Relaxed crystal structures

ZrI (R-3m), relaxed in r2SCAN+D3:
{"group": "R-3m", "cell": {"a": 3.683, "c": 29.948}, "sites": [["Zr", "6c", 0, 0, 0.1284], ["I", "6c", 0, 0, 0.3936]]}

ZrI2 (R-3), relaxed in r2SCAN+D3:
{"group": "R-3", "cell": {"a": 14.587, "c": 10.039}, "sites": [["Zr", "18f", 0.1421, 0.0405, 0.1345], ["I", "18f", 0.3089, 0.2299, 0.002], ["I", "18f", 0.127, 0.1785, 0.3277]]}

MgZr6I12 (R-3), relaxed in r2SCAN+D3:
{"group": "R-3", "cell": {"a": 14.667, "c": 10.096}, "sites": [["Zr", "18f", 0.1414, 0.04, 0.1245], ["I", "18f", 0.3097, 0.2308, 0.002], ["I", "18f", 0.1271, 0.1782, 0.3306], ["Mg", "3b", 0, 0, 0.5]]}

MgZr3I6 (R-3), relaxed in r2SCAN+D3:
{"group": "R-3", "cell": {"a": 14.83, "c": 10.224}, "sites": [["Zr", "18f", 0.1584, 0.0445, 0.1396], ["I", "18f", 0.3159, 0.2337, 0.0046], ["I", "18f", 0.1267, 0.1769, 0.33], ["Mg", "3b", 0, 0, 0.5], ["Mg", "3a", 0, 0, 0]]}

LiZr3I6 (P-1), relaxed in r2SCAN+D3:
{"group": "P-1", "cell": {"a": 9.179, "b": 9.143, "c": 9.142, "alpha": 107.41, "beta": 107.35, "gamma": 107.1}, "sites": [["Zr", "2i", 0.2624, 0.0259, 0.0875], ["Zr", "2i", 0.088, 0.2681, 0.0309], ["Zr", "2i", 0.0311, 0.0916, 0.2693], ["I", "2i", 0.3095, 0.9189, 0.7708], ["I", "2i", 0.7723, 0.3126, 0.9212], ["I", "2i", 0.9241, 0.7714, 0.3119], ["I", "2i", 0.4568, 0.3795, 0.1508], ["I", "2i", 0.1493, 0.4526, 0.3776], ["I", "2i", 0.3801, 0.1492, 0.4536], ["Li", "2i", 0.4098, 0.254, 0.8052]]}

RbZr3I6 (P-1), relaxed in r2SCAN+D3:
{"group": "P-1", "cell": {"a": 8.965, "b": 9.065, "c": 9.126, "alpha": 71.87, "beta": 83.75, "gamma": 89.59}, "sites": [["Zr", "2i", 0.2368, 0.9201, 0.0009], ["Zr", "2i", 0.0783, 0.2317, -0.0013], ["Zr", "2i", 0.9739, 0.9192, 0.2626], ["I", "2i", 0.409, 0.202, -0.0018], ["I", "2i", 0.7967, 0.4083, 0.0011], ["I", "2i", 0.2678, 0.7892, 0.3326], ["I", "2i", 0.6635, 0.0028, 0.3332], ["I", "2i", 0.0678, 0.1981, 0.3347], ["I", "2i", 0.8538, 0.6007, 0.3354], ["Rb", "2i", 0.4553, 0.3748, 0.3201]]}

RbHfZr2I6 (P-1), no spin, relaxed in r2SCAN+D3:
{"group": "P-1", "cell": {"a": 8.931, "b": 9.171, "c": 9.082, "alpha": 71.37, "beta": 83.82, "gamma": 88.47}, "sites": [["Zr", "2i", 0.2419, 0.9186, 0.0016], ["Hf", "2i", 0.0713, 0.2165, -0.0014], ["Zr", "2i", 0.9752, 0.9177, 0.2662], ["I", "2i", 0.4036, 0.2008, -0.0007], ["I", "2i", 0.796, 0.4034, 0.001], ["I", "2i", 0.2726, 0.785, 0.3372], ["I", "2i", 0.6625, 0.0017, 0.3352], ["I", "2i", 0.0661, 0.1972, 0.3313], ["I", "2i", 0.8603, 0.6033, 0.3312], ["Rb", "2i", 0.4528, 0.3721, 0.3225]]}

KZr3I6 (P-1), no spin, relaxed in r2SCAN+D3:
{"group": "P-1", "cell": {"a": 8.936, "b": 9.046, "c": 9.094, "alpha": 71.89, "beta": 83.68, "gamma": 89.32}, "sites": [["Zr", "2i", 0.2378, 0.9194, 0.0014], ["Zr", "2i", 0.0776, 0.232, -0.0019], ["Zr", "2i", 0.9744, 0.919, 0.2636], ["I", "2i", 0.4091, 0.202, -0.0013], ["I", "2i", 0.7943, 0.4094, 0.002], ["I", "2i", 0.269, 0.7873, 0.3335], ["I", "2i", 0.6626, 0.0045, 0.3343], ["I", "2i", 0.0677, 0.1989, 0.3355], ["I", "2i", 0.8524, 0.6014, 0.3366], ["K", "2i", 0.4452, 0.3596, 0.32]]}

RbZr3I4Br2 (P-1), relaxed in r2SCAN+D3:
{"group": "P-1", "cell": {"a": 8.888, "b": 8.95, "c": 8.878, "alpha": 71.22, "beta": 84.33, "gamma": 88.7}, "sites": [["Zr", "2i", 0.2388, 0.918, 0.0005], ["Zr", "2i", 0.0767, 0.2343, 0.9947], ["Zr", "2i", 0.9732, 0.9148, 0.2706], ["I", "2i", 0.4097, 0.201, 0.9987], ["I", "2i", 0.7909, 0.4118, 0.0071], ["I", "2i", 0.2738, 0.779, 0.3443], ["Br", "2i", 0.6787, -0.0006, 0.3217], ["I", "2i", 0.0676, 0.2002, 0.3403], ["Br", "2i", 0.8689, 0.6171, 0.3249], ["Rb", "2i", 0.4529, 0.3471, 0.3394]]}
